Relaxed structures from a DFT study of these cases:
- an O vacancy near the interface of amorphous Al2O3 on amorphous InGaZn4O7
- an O vacancy with added 2 H near the interface of amorphous Al2O3 on amorphous InGaZn4O7

They can include metastable forms and reference structures, such as a clean host or a free molecule. Learned potentials proposed many of the starting structures, and made any amorphous part.

A periodic cell (Al52Ga11H2In11O154Zn44, charge +1, net moment 1 μB), relaxed in r2SCAN:
274
Lattice="11 0 0 0 11 0 0 0 25.5228" pbc="T T T"
Al 3.616 1.361 0.062
Zn 3.563 4.395 0.075
Zn 0.544 1.332 0.239
O 5.514 3.898 0.175
O 8.554 7.753 0.182
Al 10.673 4.574 0.377
Zn 2.224 6.991 0.433
Zn 5.08 8.643 0.417
Ga 6.632 0.498 0.532
Zn 10.5 7.902 0.475
O 6.989 9.728 0.607
In 7.549 5.804 0.691
O 3.2 8.859 0.813
Zn 8.611 2.299 1.439
O 6.002 7.196 1.436
O 2.984 5.598 1.456
O 3.947 1.88 1.716
O 10.408 1.543 1.845
O 6.865 1.363 2.135
O 7.742 3.968 2.074
O 0.879 7.596 2.09
In 7.74 8.437 2.147
O 10.843 4.461 2.163
In 5.69 3.183 2.291
Zn 4.466 6.502 2.395
Zn 1.35 5.678 2.604
O 8.678 6.575 2.553
Zn 2.368 8.89 2.664
Zn 10.713 10.883 2.808
O 9.545 9.338 2.978
O 1.674 10.676 3.041
Ga 3.056 0.946 3.065
Zn 0.329 2.76 3.184
O 4.882 4.861 3.336
Zn 10.502 7.667 3.53
In 8.942 4.801 3.641
O 3.809 7.895 3.627
O 6.965 9.565 3.689
Zn 6.342 0.58 3.839
O 2.152 2.412 3.829
O 4.422 10.95 3.792
O 5.428 2.463 4.434
Zn 5.237 8.986 4.448
O 1.949 5.455 4.463
Ga 8.675 10.001 4.633
O 10.191 3.346 4.725
In 3.429 3.838 4.678
O 10.312 0.15 4.805
Zn 5.751 5.777 4.828
O 0.974 8.388 4.821
O 9.949 6.331 5.031
Zn 2.632 7.269 5.079
Zn 1.096 10.344 5.17
O 7.566 5.01 5.277
O 7.685 0.434 5.358
Zn 4.377 0.64 5.647
O 6.385 7.402 5.574
In 0.366 4.829 5.762
Zn 9.439 1.592 5.871
Ga 8.163 6.865 5.908
O 8.943 8.665 5.884
O 2.52 0.301 6.134
O 4.669 4.68 6.09
In 6.466 3.267 6.169
O 5.022 9.793 6.228
In 10.824 8.01 6.576
O 1.866 3.587 6.666
O 3.327 7.711 6.818
Zn 1.493 1.678 6.865
Zn 6.66 10.778 6.9
O 5.465 1.466 7.095
O 8.215 2.47 7.131
Zn 5.397 8.135 7.219
Zn 2.971 9.637 7.313
O 0.596 6.208 7.425
O 0.9 9.527 7.444
O 10.744 1.484 7.578
O 8.697 6.825 7.746
Zn 4.683 5.124 7.956
O 6.237 4.02 8.239
Zn 2.374 6.817 8.191
O 6.774 9.585 8.417
Zn 9.711 2.873 8.469
Ga 1.976 3.814 8.52
Zn 4.223 1.199 8.552
O 5.593 6.756 8.553
Zn 0.116 10.844 8.596
Zn 6.96 2.278 8.711
Zn 7.291 5.624 8.776
Zn 10.245 5.74 8.866
O 3.873 10.318 8.943
O 2.612 2.154 9.003
O 3.119 5.12 9.118
In 8.359 8.452 9.131
O 8.8 4.476 9.27
O 0.394 4.019 9.406
O 9.551 10.102 9.645
O 2.397 7.728 9.841
O 5.687 1.373 9.943
Zn 5.694 10.213 10.022
O 8.571 2.03 10.059
O 10.399 7.127 10.241
O 1.143 10.959 10.287
Zn 5.552 7.3 10.393
O 7.535 7.055 10.465
Ga 8.54 0.32 10.701
In 2.845 9.627 10.671
In 2.125 1.692 11.005
Ga 8.417 3.714 10.95
Ga 1.059 7.269 10.958
Zn 3.529 5.138 11.066
O 4.755 8.852 11.25
Zn 0.369 4.374 11.339
Zn 10.767 9.916 11.348
O 7.177 10.319 11.303
Ga 5.445 2.423 11.395
O 6.642 3.845 11.404
O 3.782 3.25 11.69
O 9.57 4.894 11.822
Zn 8.99 6.901 11.774
O 3.414 0.32 11.905
O 1.708 5.76 11.961
O 4.918 6.147 11.965
O 1.206 8.764 12.034
O 9.672 0.315 12.166
O 0.676 2.64 12.181
Zn 6.441 5.285 12.739
O 9.395 8.591 12.701
Zn 4.809 7.907 12.946
Ga 10.158 1.825 13.045
Zn 7.789 9.639 12.999
O 5.639 1.56 13.134
O 8.532 2.745 13.105
Al 4.074 0.58 13.49
Zn 4.178 3.422 13.744
Al 1.965 6.103 13.733
O 7.97 6.121 13.653
Zn 0.037 8.612 13.672
Zn 9.272 4.73 13.757
O 3.149 7.435 14.003
Ga 7.049 2.345 14.145
O 6.388 8.351 14.105
Zn 1.473 2.717 14.191
O 3.197 1.815 14.32
O 6.088 4.035 14.328
O 0.428 6.792 14.309
O 0.123 1.251 14.443
O 2.659 4.582 14.368
O 4.214 10.004 14.398
O 10.748 3.913 14.489
O 7.223 10.698 14.596
O 1.273 9.661 14.825
Al 7.583 7.275 14.962
Al 2.859 8.905 14.976
H 4.043 6.4 15.224
Al 5.824 9.79 15.251
Al 0.34 10.985 15.568
O 7.763 1.91 15.823
O 9.093 7.736 15.866
Al 8.116 0.203 16.01
Al 5.964 4.722 16.05
O 4.189 5.811 15.995
Al 0.036 6.805 16.033
O 9.68 10.392 15.956
Al 10.822 3.86 16.207
Al 3.003 4.306 16.205
O 6.629 6.411 16.157
O 1.531 3.239 16.327
O 4.622 3.376 16.296
H 1.581 6.037 16.316
O 5.344 0.201 16.572
O 3.122 8.323 16.624
O 10.138 5.454 16.708
O 6.419 8.934 16.703
O 7.462 4.207 16.964
Al 9.679 8.968 17.008
O 0.874 0.525 17.074
O 0.303 8.253 17.085
Al 4.862 1.821 17.156
O 9.868 2.919 17.286
Al 1.602 1.961 17.589
Al 7.981 2.557 17.555
Al 3.47 6.539 17.565
Al 8.629 5.341 17.651
O 7.736 0.03 17.756
Al 6.399 7.46 17.784
O 3.011 4.8 17.929
Al 1.865 8.678 17.883
O 3.291 1.539 17.951
Al 6.08 10.271 18.01
O 6.198 2.388 18.229
O 5.031 6.494 18.431
O 7.776 6.607 18.531
O 2.382 7.243 18.71
O 9.443 9.438 18.697
O 2.226 10.064 18.859
O 1.104 2.948 18.96
O 8.789 1.914 19.115
O 5.881 8.806 19.052
Al 10.205 3.072 19.164
O 9.163 4.573 19.191
Al 8.932 0.154 19.278
Al 3.346 0.36 19.293
O 5.11 0.174 19.353
Al 2.501 4.213 19.529
Al 5.756 3.114 19.759
O 3.949 3.132 20.092
O 6.461 4.715 20.086
O 1.111 5.306 20.104
Al 5.185 5.936 20.121
Al 9.975 8.531 20.1
Al 8.156 5.64 20.216
O 0.703 8.438 20.162
O 10.666 0.267 20.274
Al 1.98 6.985 20.405
O 9.278 7.03 20.483
Al 1.174 10.165 20.459
O 3.551 5.591 20.641
Al 5.005 8.657 20.598
O 7.742 10.802 20.578
O 2.441 0.442 20.817
Al 6.107 0.367 20.937
O 10.537 3.022 20.98
O 3.278 8.351 21.017
O 5.896 2.096 21.18
O 5.846 7.177 21.197
Al 0.566 4.36 21.464
Al 10.739 1.422 21.713
O 9.519 9.207 21.679
O 5.272 9.993 21.68
Al 4.226 2.654 21.866
O 2.201 3.757 22.05
O 8.374 5.563 22.064
O 1.819 6.645 22.181
Al 9.019 7.312 22.228
Al 8.391 10.483 22.261
O 0.931 10.096 22.382
O 9.219 1.129 22.542
Al 3.279 5.344 22.544
Al 2.343 0.333 22.62
O 3.957 1.157 22.78
O 4.712 4.108 22.813
Al 2.966 8.081 22.799
O 6.817 0.336 22.984
O 1.063 1.631 22.962
O 10.782 4.811 22.994
O 7.616 7.968 23.016
Al 5.966 7.234 23.116
O 4.205 6.836 23.171
O 10.434 7.503 23.297
O 7.543 3.386 23.403
Al 8.949 4.582 23.376
Al 10.606 9.323 23.416
Al 5.05 10.564 23.418
O 3.241 9.854 23.514
Al 7.883 1.669 23.57
Al 0.811 6.359 23.705
Al 1.643 3.27 23.808
O 8.948 9.959 23.928
Al 6.032 4.228 24.014
O 2.268 5.088 24.105
O 5.736 8.876 24.118
O 6.536 5.889 24.215
O 1.933 7.867 24.268
Al 7.69 8.893 24.59
O 3.04 2.747 24.759
O 5.04 0.418 25.098
O 0.401 3.162 25.137
O 0.288 9.545 25.118
Al 2.11 9.579 25.053
O 9.065 4.722 25.152
O 7.996 1.475 25.29
O 2.169 0.337 25.509
O 0.327 6.143 25.455

A periodic cell (Al52Ga11H2In11O154Zn44, charge +1, net moment 1 μB), relaxed in r2SCAN:
274
Lattice="11 0 0 0 11 0 0 0 25.5228" pbc="T T T"
Al 3.609 1.37 0.056
Zn 3.548 4.394 0.07
Zn 0.539 1.337 0.221
O 5.494 3.88 0.176
O 8.558 7.77 0.188
Al 10.669 4.579 0.373
Zn 2.231 6.983 0.412
Zn 5.083 8.652 0.413
Ga 6.634 0.513 0.526
Zn 10.506 7.908 0.476
O 6.999 9.744 0.6
In 7.555 5.825 0.692
O 3.201 8.858 0.806
Zn 8.609 2.317 1.433
O 6.004 7.213 1.445
O 2.985 5.603 1.456
O 3.934 1.894 1.713
O 10.409 1.559 1.837
O 6.862 1.377 2.131
O 7.741 3.984 2.073
O 0.878 7.603 2.098
In 7.742 8.454 2.142
O 10.844 4.466 2.16
In 5.689 3.196 2.282
Zn 4.463 6.514 2.392
Zn 1.348 5.689 2.599
O 8.677 6.591 2.562
Zn 2.373 8.892 2.645
Zn 10.703 10.893 2.776
O 9.548 9.35 2.971
O 1.673 10.682 3.029
Ga 3.055 0.958 3.06
Zn 0.327 2.768 3.183
O 4.882 4.875 3.334
Zn 10.498 7.676 3.533
In 8.941 4.811 3.641
O 3.809 7.909 3.627
O 6.966 9.589 3.681
Zn 6.331 0.604 3.842
O 4.413 10.968 3.804
O 2.146 2.409 3.852
O 5.438 2.483 4.424
Zn 5.248 8.991 4.442
O 1.953 5.463 4.46
Ga 8.675 10.022 4.62
O 10.192 3.357 4.728
In 3.437 3.847 4.669
O 10.316 0.167 4.788
Zn 5.757 5.783 4.825
O 0.969 8.403 4.836
O 9.949 6.342 5.031
Zn 2.63 7.283 5.076
Zn 1.11 10.357 5.093
O 7.57 5.018 5.284
O 7.69 0.454 5.353
O 6.386 7.411 5.565
Zn 4.358 0.614 5.67
In 0.37 4.845 5.759
Zn 9.434 1.602 5.86
Ga 8.166 6.885 5.898
O 8.943 8.683 5.866
O 2.492 0.27 6.139
O 4.671 4.685 6.09
In 6.463 3.272 6.166
O 5.049 9.797 6.221
In 10.815 8.037 6.587
O 1.859 3.59 6.672
Zn 1.475 1.689 6.797
O 3.325 7.724 6.816
Zn 6.67 10.79 6.898
O 5.45 1.476 7.093
O 8.211 2.469 7.137
Zn 5.38 8.145 7.21
Zn 2.922 9.63 7.346
O 0.6 6.222 7.417
O 0.895 9.481 7.548
O 10.749 1.486 7.565
O 8.708 6.861 7.739
Zn 4.683 5.128 7.956
O 6.243 4.03 8.245
Zn 2.371 6.827 8.192
O 6.783 9.619 8.432
Zn 9.724 2.876 8.455
Ga 1.974 3.802 8.527
O 5.597 6.77 8.543
Zn 4.222 1.203 8.567
Zn 0.136 10.874 8.614
Zn 6.955 2.274 8.7
Zn 7.294 5.652 8.739
Zn 10.268 5.762 8.853
O 3.865 10.323 8.94
O 2.63 2.168 9.043
O 3.114 5.124 9.106
In 8.347 8.465 9.144
O 8.814 4.506 9.219
O 0.393 4.021 9.418
O 9.549 10.115 9.644
O 5.709 1.381 9.95
O 2.42 7.724 9.85
Zn 5.696 10.222 10.037
O 8.597 2.05 10.07
O 10.406 7.085 10.281
O 1.143 10.995 10.317
Zn 5.554 7.305 10.389
O 7.544 7.044 10.464
Ga 8.529 0.329 10.693
In 2.849 9.633 10.678
Ga 8.417 3.768 10.873
In 2.145 1.716 11.046
Zn 3.535 5.139 11.046
Ga 1.077 7.264 10.961
O 4.773 8.863 11.238
Zn 0.363 4.393 11.347
Zn 10.754 9.898 11.318
O 7.187 10.322 11.322
Ga 5.472 2.428 11.41
O 6.681 3.841 11.437
O 3.812 3.265 11.692
Zn 8.983 6.886 11.805
O 3.456 0.325 11.88
O 9.55 4.842 11.876
O 1.724 5.764 11.972
O 4.909 6.161 11.95
O 1.187 8.777 12.008
O 9.657 0.284 12.173
O 0.672 2.668 12.224
O 9.409 8.576 12.723
Zn 6.402 5.3 12.755
Ga 10.164 1.782 13.011
Zn 4.846 7.933 12.958
Zn 7.818 9.663 13.029
O 5.665 1.556 13.14
O 8.556 2.702 13.271
Al 4.101 0.589 13.472
O 7.952 6.146 13.661
Al 2.128 6.185 13.712
Zn 0.071 8.614 13.668
Zn 4.187 3.454 13.756
Zn 9.012 4.561 13.777
O 3.118 7.613 13.838
O 6.407 8.376 14.126
O 3.196 1.827 14.244
Ga 7.009 2.319 14.235
Zn 1.506 2.735 14.25
O 6.104 4.051 14.332
H 0.119 5.103 14.299
O 2.665 4.624 14.373
O 0.539 6.776 14.374
O 4.231 10.052 14.411
O 0.077 1.397 14.501
O 10.782 4.211 14.542
O 7.234 10.721 14.633
O 1.26 9.735 14.787
Al 2.855 8.956 14.946
Al 7.608 7.316 14.975
Al 5.818 9.809 15.278
Al 0.355 0.069 15.556
O 9.141 7.908 15.778
O 7.769 1.923 15.899
Al 10.815 6.882 16.015
O 9.711 10.495 15.984
Al 8.115 0.225 16.058
Al 5.866 4.796 16.054
O 4.287 5.733 16.055
O 4.644 3.262 16.245
Al 3.134 4.29 16.215
O 1.599 3.251 16.285
O 6.835 6.414 16.271
Al 10.986 4.192 16.377
H 1.073 5.661 16.474
O 5.359 0.199 16.594
O 9.787 5.58 16.568
O 3.078 8.298 16.562
O 6.344 8.918 16.725
O 7.303 4.184 16.999
Al 9.724 9.07 17.015
O 0.929 0.54 17.065
O 0.301 8.249 17.077
Al 4.889 1.802 17.205
O 9.976 3.079 17.243
Al 3.574 6.505 17.527
Al 1.622 1.998 17.564
Al 7.998 2.642 17.57
Al 8.373 5.434 17.589
O 7.745 10.933 17.777
O 3.007 4.787 17.936
Al 6.396 7.512 17.858
Al 1.884 8.643 17.864
O 3.298 1.548 17.972
Al 6.071 10.268 18.029
O 6.222 2.345 18.294
O 5.056 6.528 18.493
O 7.734 6.674 18.663
O 2.43 7.211 18.669
O 9.488 9.431 18.719
O 2.229 10.039 18.844
O 1.119 2.973 18.944
O 8.88 1.886 18.996
Al 10.218 3.13 19.103
O 9.057 4.563 19.105
O 5.903 8.836 19.103
Al 8.952 0.141 19.273
Al 3.33 0.347 19.283
O 5.094 0.173 19.36
Al 2.504 4.212 19.532
Al 5.75 3.118 19.785
O 3.945 3.138 20.117
O 6.451 4.71 20.124
O 1.11 5.317 20.084
O 0.73 8.422 20.147
Al 10.002 8.482 20.099
Al 8.167 5.635 20.222
Al 5.193 5.941 20.162
O 10.672 0.267 20.286
Al 2.008 6.978 20.378
O 9.381 6.957 20.514
Al 1.174 10.153 20.45
Al 5.006 8.661 20.623
O 7.751 10.847 20.576
O 3.549 5.599 20.657
O 2.438 0.426 20.811
Al 6.102 0.372 20.924
O 10.515 3.061 20.938
O 3.282 8.351 21.016
O 5.891 2.094 21.206
O 5.842 7.188 21.235
Al 0.549 4.392 21.451
Al 10.728 1.46 21.68
O 9.496 9.185 21.654
O 5.274 10.007 21.69
Al 4.227 2.652 21.879
O 2.172 3.777 22.049
O 8.338 5.571 22.076
O 1.809 6.65 22.172
Al 9.02 7.311 22.233
Al 8.404 10.498 22.248
O 0.94 10.067 22.383
O 9.219 1.154 22.531
Al 3.265 5.351 22.549
Al 2.332 0.328 22.611
O 3.94 1.16 22.792
O 4.695 4.111 22.829
Al 2.952 8.085 22.794
O 1.05 1.632 22.938
O 6.827 0.332 23.002
O 10.762 4.824 22.987
O 7.619 7.959 23.038
Al 5.96 7.239 23.135
O 4.192 6.843 23.189
O 10.427 7.511 23.312
O 7.532 3.392 23.415
Al 8.933 4.591 23.379
Al 10.615 9.323 23.422
Al 5.051 10.572 23.422
O 3.241 9.856 23.517
Al 7.884 1.675 23.569
Al 0.802 6.365 23.7
Al 1.624 3.274 23.793
O 8.963 9.969 23.913
Al 6.02 4.23 24.023
O 2.253 5.096 24.109
O 5.737 8.885 24.122
O 6.517 5.892 24.242
O 1.92 7.874 24.265
Al 7.699 8.909 24.585
O 3.013 2.75 24.758
Al 2.111 9.584 25.05
O 5.037 0.429 25.103
O 0.379 3.164 25.121
O 0.288 9.556 25.128
O 9.059 4.734 25.154
O 8.007 1.483 25.29
O 2.166 0.34 25.513
O 0.325 6.148 25.459

A periodic cell (Al52Ga11H2In11O154Zn44), relaxed in r2SCAN:
274
Lattice="11 0 0 0 11 0 0 0 25.5228" pbc="T T T"
Al 3.608 1.362 0.051
Zn 3.554 4.395 0.082
Zn 0.536 1.334 0.247
O 5.503 3.895 0.166
O 8.547 7.752 0.174
Al 10.663 4.574 0.375
Zn 5.068 8.642 0.422
Ga 6.619 0.495 0.533
Zn 2.202 7.003 0.453
Zn 10.487 7.899 0.499
O 6.982 9.725 0.604
In 7.534 5.793 0.699
O 3.188 8.869 0.811
Zn 8.6 2.29 1.449
O 5.983 7.196 1.427
O 2.974 5.598 1.453
O 3.937 1.875 1.703
O 10.395 1.532 1.834
O 6.852 1.359 2.132
O 7.721 3.954 2.067
O 0.875 7.592 2.086
In 7.732 8.426 2.149
O 10.836 4.456 2.154
In 5.672 3.176 2.302
Zn 4.458 6.493 2.404
O 8.64 6.55 2.526
Zn 1.342 5.664 2.616
Zn 2.367 8.891 2.679
Zn 10.713 10.876 2.808
O 9.544 9.323 2.971
O 1.671 10.677 3.019
Ga 3.051 0.945 3.066
Zn 0.319 2.753 3.184
O 4.868 4.852 3.343
Zn 10.519 7.674 3.549
In 8.929 4.792 3.635
O 3.805 7.892 3.628
O 6.967 9.563 3.687
Zn 6.346 0.569 3.837
O 2.145 2.414 3.815
O 4.424 10.94 3.77
O 5.408 2.446 4.449
Zn 5.228 8.994 4.447
O 1.934 5.459 4.472
Ga 8.678 10 4.633
O 10.171 3.332 4.712
In 3.406 3.839 4.708
O 10.312 0.144 4.796
Zn 5.746 5.782 4.828
O 0.983 8.399 4.819
O 9.935 6.34 5.005
Zn 2.63 7.263 5.088
Zn 1.097 10.355 5.191
O 7.558 5.011 5.272
O 7.689 0.438 5.35
Zn 4.397 0.679 5.625
O 6.387 7.412 5.563
In 0.343 4.824 5.776
Zn 9.44 1.607 5.85
Ga 8.167 6.871 5.895
O 8.944 8.675 5.895
O 2.543 0.325 6.111
O 4.679 4.686 6.096
In 6.468 3.275 6.17
O 5.023 9.812 6.225
In 10.833 8.032 6.584
O 1.894 3.597 6.656
O 3.342 7.724 6.816
Zn 1.502 1.69 6.851
Zn 6.667 10.785 6.899
O 5.484 1.472 7.107
O 8.217 2.472 7.128
Zn 5.405 8.14 7.209
Zn 3.004 9.662 7.289
O 0.605 6.232 7.426
O 0.922 9.566 7.416
O 10.751 1.493 7.56
O 8.689 6.815 7.734
Zn 4.684 5.125 7.961
Zn 2.384 6.831 8.189
O 6.237 4.019 8.254
Zn 9.719 2.89 8.443
O 6.778 9.589 8.418
Zn 4.226 1.21 8.548
Ga 1.982 3.824 8.513
O 5.593 6.763 8.552
Zn 0.119 10.859 8.583
Zn 6.961 2.267 8.7
Zn 7.29 5.631 8.755
Zn 10.255 5.75 8.852
O 3.882 10.328 8.944
O 2.621 2.166 9.005
O 3.121 5.131 9.125
In 8.369 8.449 9.11
O 8.805 4.491 9.254
O 0.4 4.021 9.405
O 9.556 10.106 9.643
O 2.398 7.739 9.844
O 5.69 1.375 9.948
Zn 5.7 10.217 10.017
O 8.586 2.037 10.058
O 10.399 7.127 10.247
O 1.146 10.966 10.279
Zn 5.559 7.307 10.391
O 7.538 7.066 10.466
Ga 8.54 0.324 10.693
In 2.85 9.637 10.665
Ga 8.419 3.731 10.917
In 2.122 1.703 10.999
Ga 1.062 7.27 10.957
Zn 3.532 5.143 11.063
Zn 0.369 4.376 11.332
O 4.757 8.858 11.252
Zn 10.775 9.917 11.324
O 7.17 10.347 11.315
Ga 5.451 2.422 11.399
O 6.659 3.834 11.426
O 3.792 3.258 11.7
O 9.566 4.888 11.822
Zn 8.991 6.902 11.771
O 3.398 0.326 11.919
O 1.709 5.764 11.97
O 4.922 6.149 11.969
O 1.199 8.768 12.035
O 9.668 0.296 12.17
O 0.668 2.64 12.191
Zn 6.446 5.285 12.74
O 9.378 8.576 12.73
Zn 4.811 7.907 12.942
Ga 10.153 1.807 13.036
Zn 7.79 9.649 12.996
O 5.633 1.561 13.148
O 8.543 2.741 13.155
Al 4.063 0.593 13.499
Zn 4.172 3.433 13.733
Al 1.965 6.112 13.736
O 7.969 6.11 13.667
Zn 0.034 8.625 13.667
Zn 9.263 4.702 13.751
O 3.152 7.443 14.007
O 6.384 8.353 14.112
Ga 7.042 2.345 14.158
Zn 1.462 2.736 14.185
O 3.188 1.829 14.332
O 6.083 4.037 14.337
O 0.444 6.818 14.327
O 2.663 4.595 14.38
O 4.208 10.016 14.407
O 0.102 1.279 14.465
O 10.781 3.973 14.502
O 7.222 10.699 14.606
O 1.272 9.68 14.826
Al 7.584 7.277 14.958
Al 2.854 8.915 14.974
H 4.042 6.405 15.226
Al 5.819 9.79 15.249
Al 0.335 -0.001 15.572
O 7.749 1.91 15.846
O 9.082 7.744 15.88
Al 8.108 0.205 16.021
O 4.19 5.82 16.001
Al 0.043 6.814 16.043
O 9.678 10.404 15.967
Al 5.963 4.73 16.05
Al 10.832 3.882 16.216
Al 3.008 4.307 16.209
O 6.63 6.418 16.163
O 1.535 3.247 16.338
O 4.625 3.385 16.313
H 1.585 6.046 16.339
O 5.34 0.209 16.58
O 3.115 8.332 16.624
O 10.144 5.473 16.732
O 6.391 8.936 16.709
O 7.46 4.218 16.967
Al 9.676 8.976 17.011
O 0.874 0.531 17.081
O 0.302 8.265 17.089
Al 4.863 1.827 17.164
O 9.869 2.937 17.284
Al 1.603 1.967 17.592
Al 7.981 2.573 17.556
Al 3.459 6.544 17.564
Al 8.625 5.354 17.655
O 7.729 0.012 17.764
Al 6.39 7.463 17.784
O 3.009 4.804 17.935
Al 1.863 8.688 17.883
O 3.29 1.544 17.958
Al 6.068 10.271 18.013
O 6.201 2.392 18.238
O 5.021 6.5 18.433
O 7.765 6.612 18.54
O 2.375 7.251 18.711
O 9.444 9.438 18.702
O 2.223 10.069 18.865
O 1.102 2.95 18.965
O 8.793 1.911 19.104
O 5.877 8.809 19.059
Al 10.202 3.076 19.161
O 9.15 4.573 19.194
Al 8.925 0.151 19.277
Al 3.342 0.366 19.301
O 5.105 0.177 19.361
Al 2.497 4.217 19.535
Al 5.75 3.116 19.764
O 3.944 3.132 20.094
O 6.452 4.717 20.088
O 1.102 5.311 20.101
Al 5.177 5.939 20.12
Al 9.973 8.53 20.103
Al 8.147 5.644 20.218
O 0.7 8.442 20.169
O 10.661 0.27 20.277
Al 1.973 6.989 20.405
O 9.279 7.028 20.483
Al 1.168 10.17 20.466
O 3.542 5.592 20.638
Al 5 8.656 20.601
O 7.737 10.807 20.579
O 2.435 0.443 20.824
Al 6.103 0.368 20.947
O 10.527 3.026 20.976
O 3.274 8.349 21.017
O 5.89 2.098 21.184
O 5.84 7.176 21.196
Al 0.556 4.365 21.462
Al 10.731 1.427 21.713
O 9.51 9.208 21.677
O 5.266 9.991 21.681
Al 4.218 2.654 21.868
O 2.192 3.761 22.04
O 8.363 5.568 22.062
O 1.812 6.647 22.179
Al 9.012 7.314 22.228
Al 8.386 10.485 22.262
O 0.921 10.1 22.388
O 9.211 1.133 22.542
Al 3.27 5.344 22.544
Al 2.333 0.335 22.631
O 3.951 1.156 22.779
O 4.704 4.11 22.806
Al 2.96 8.079 22.801
O 6.809 0.336 22.977
O 1.056 1.639 22.953
O 10.77 4.816 22.987
O 7.608 7.974 23.012
Al 5.96 7.234 23.118
O 4.199 6.834 23.166
O 10.43 7.505 23.289
O 7.533 3.387 23.395
Al 8.937 4.585 23.376
Al 10.599 9.322 23.425
Al 5.042 10.556 23.42
O 3.236 9.848 23.506
Al 7.874 1.671 23.57
Al 0.806 6.362 23.708
Al 1.636 3.273 23.806
O 8.941 9.961 23.927
Al 6.022 4.228 24.012
O 2.257 5.087 24.098
O 5.726 8.873 24.117
O 6.532 5.888 24.206
O 1.929 7.864 24.268
Al 7.685 8.893 24.593
O 3.038 2.752 24.747
O 5.031 0.414 25.091
O 0.394 3.164 25.129
O 9.056 4.72 25.146
O 0.28 9.537 25.121
Al 2.101 9.578 25.052
O 7.981 1.474 25.287
O 2.158 0.345 25.463
O 0.314 6.144 25.45
